Relaxed structures: I4/mmm TiAl3(112) on P63/mmc AuSn(0001)

3 cells of TiAl3(112) on 5 of AuSn(0001), with [1-31] along [1-100]; the film is strained by +3.6% and −4.0% in the plane and −0.2% along its normal. The learned potential PET-MAD placed the film on the substrate, for up to three pairs of terminations. DFT then relaxed up to 6 Å on each side of the interface, with the rest of the substrate held and the rest of the film rigid, and the same atoms of each slab alone.

The strained slab of I4/mmm TiAl3(112) alone (54 Al and 18 Ti atoms), relaxed in r2SCAN+rVV10:
72
Lattice="0 7.5072 0 -10.8357 -3.7536 0 0 0 25.6" pbc="T T F"
Al -9.941 -0.294 7.026
Al -2.716 -0.295 7.026
Al -6.33 3.461 7.027
Al -7.114 -1.351 7.1
Al -5.328 0.445 7.096
Al -10.725 2.402 7.101
Al -3.501 2.402 7.101
Al -8.942 4.201 7.094
Al -1.717 4.2 7.095
Ti -7.962 1.405 7.217
Ti -0.739 1.404 7.216
Ti -4.35 5.158 7.216
Ti -8.847 -1.527 9.316
Ti -5.235 2.226 9.316
Ti -1.623 5.979 9.316
Al -10.617 -3.441 9.422
Al -4.317 -0.606 9.391
Al -7.005 0.313 9.422
Al -9.725 1.285 9.382
Al -2.501 1.284 9.382
Al -7.93 3.148 9.391
Al -0.706 3.148 9.39
Al -3.393 4.066 9.422
Al -6.113 5.039 9.382
Al -7.844 -2.631 11.659
Al -10.55 -1.684 11.658
Ti -6.035 -0.755 11.661
Al -8.74 0.177 11.666
Al -1.516 0.177 11.666
Al -4.232 1.122 11.659
Al -6.938 2.069 11.658
Ti -9.647 2.998 11.661
Ti -2.424 2.998 11.661
Al -5.128 3.93 11.666
Al -0.621 4.876 11.659
Al -3.326 5.823 11.658
Al -9.517 -2.77 13.944
Al -7.715 -0.877 13.936
Ti -10.424 0.052 13.938
Ti -3.2 0.052 13.938
Al -5.905 0.984 13.944
Al -8.621 1.929 13.936
Al -1.397 1.929 13.936
Al -4.103 2.876 13.936
Ti -6.812 3.806 13.938
Al -2.293 4.737 13.944
Al -5.009 5.683 13.936
Al -0.491 6.63 13.936
Al -6.724 -2.002 16.213
Al -9.457 -1.021 16.174
Al -4.924 -0.099 16.206
Al -10.336 1.752 16.213
Al -3.112 1.752 16.213
Al -5.845 2.733 16.174
Al -8.536 3.654 16.206
Al -1.312 3.654 16.206
Al -2.233 6.486 16.174
Ti -7.614 0.823 16.257
Ti -0.39 0.823 16.257
Ti -4.002 4.577 16.257
Ti -8.491 -2.115 18.403
Ti -4.879 1.638 18.403
Ti -1.268 5.392 18.403
Al -3.894 -1.159 18.487
Al -6.515 -0.415 18.521
Al -9.319 0.645 18.492
Al -2.096 0.644 18.492
Al -7.506 2.595 18.487
Al -0.282 2.595 18.487
Al -10.127 3.338 18.521
Al -2.903 3.338 18.521
Al -5.708 4.398 18.492

The interface (54 Al, 25 Au, 25 Sn and 18 Ti atoms), relaxed in r2SCAN+rVV10:
122
Lattice="0 7.5072 0 -10.8357 -3.7536 0 0 0 40.32" pbc="T T F"
Au -8.675 -0.011 7.079
Au -4.34 -0.011 7.079
Au -6.508 3.743 7.079
Au -2.173 3.743 7.079
Au -0.006 7.496 7.079
Sn -8.673 -2.51 8.25
Sn -6.506 1.244 8.25
Sn -2.172 1.244 8.25
Sn -4.339 4.998 8.25
Sn -0.005 4.998 8.25
Au -10.833 -3.75 9.888
Au -8.666 0.003 9.888
Au -4.332 0.003 9.888
Au -6.499 3.757 9.888
Au -2.164 3.757 9.888
Sn -10.834 -1.25 11.246
Sn -6.499 -1.25 11.246
Sn -8.666 2.504 11.246
Sn -4.332 2.504 11.246
Sn -2.165 6.258 11.246
Au -8.669 0 12.687
Au -4.334 0 12.687
Au 0 0 12.687
Au -6.501 3.754 12.687
Au -2.167 3.754 12.687
Sn -8.669 -2.502 14.083
Sn -6.501 1.251 14.083
Sn -2.167 1.251 14.083
Sn -4.334 5.005 14.083
Sn 0 5.005 14.083
Au -8.714 -0.031 15.461
Au -4.335 -0.029 15.479
Au -6.496 3.705 15.47
Au -2.183 3.727 15.511
Au -0.02 7.473 15.533
Sn -6.495 -1.274 16.808
Sn -8.659 2.467 16.864
Sn -4.347 2.484 16.881
Sn -0.025 2.457 16.871
Sn -2.185 6.183 16.898
Au -8.596 -0.039 18.269
Au -4.343 0.049 18.31
Au -6.524 3.813 18.296
Au -2.151 3.694 18.413
Au -0.067 7.467 18.387
Sn -10.749 1.193 19.406
Sn -4.324 5.019 19.386
Sn -8.729 -2.516 19.458
Sn -6.512 1.359 19.465
Sn -2.183 1.219 19.649
Ti -10.326 -3.321 21.735
Al -9.421 -0.516 21.834
Al -8.607 2.211 21.781
Ti -3.1 4.173 21.81
Al -5.02 -1.527 21.877
Al -2.265 -0.596 21.884
Al -4.067 1.343 21.87
Al -1.246 2.328 21.943
Al -5.81 3.199 21.865
Al -7.598 -2.346 21.988
Ti -6.722 0.451 22.01
Al -0.457 5.124 22.024
Al -9.356 -2.247 24.13
Ti -3.935 -0.36 24.104
Al -1.223 0.562 24.112
Al -3.018 2.465 24.133
Ti -7.534 3.381 24.096
Al -4.833 4.327 24.139
Al -6.631 -1.272 24.219
Al -8.449 0.578 24.153
Al -5.715 1.533 24.198
Al -10.221 2.489 24.158
Ti -0.303 3.412 24.168
Al -2.167 5.236 24.188
Ti -8.343 -1.146 26.427
Al -5.634 -0.216 26.425
Al -10.152 0.731 26.425
Al -2.928 0.731 26.425
Al -7.436 1.676 26.433
Al -0.212 1.676 26.433
Ti -4.731 2.608 26.427
Al -9.246 3.537 26.425
Al -2.022 3.537 26.425
Al -6.54 4.484 26.425
Al -3.824 5.43 26.433
Ti -1.119 6.362 26.427
Al -10.023 -1.024 28.703
Al -7.317 -0.077 28.703
Al -4.601 0.869 28.711
Ti -9.12 1.801 28.705
Ti -1.896 1.801 28.705
Al -6.411 2.73 28.703
Al -3.705 3.677 28.703
Al -8.213 4.622 28.711
Al -0.989 4.622 28.711
Ti -5.508 5.554 28.705
Al -2.799 6.483 28.703
Al -0.093 7.431 28.703
Al -4.541 -0.88 30.94
Al -8.152 2.874 30.94
Al -0.929 2.874 30.94
Ti -9.922 -2.724 31.023
Al -7.232 -1.802 30.972
Al -9.032 0.101 30.98
Al -1.808 0.101 30.98
Ti -6.31 1.03 31.023
Al -3.62 1.952 30.972
Al -5.42 3.854 30.98
Ti -2.698 4.783 31.023
Al -0.008 5.706 30.972
Ti -10.799 0.214 33.17
Ti -3.575 0.214 33.17
Ti -7.187 3.968 33.17
Al -8.823 -1.486 33.288
Al -6.202 -0.742 33.254
Al -8.015 1.208 33.258
Al -0.791 1.208 33.258
Al -5.211 2.268 33.288
Al -9.814 3.011 33.254
Al -2.59 3.011 33.254
Al -4.403 4.962 33.258
Al -1.599 6.022 33.288
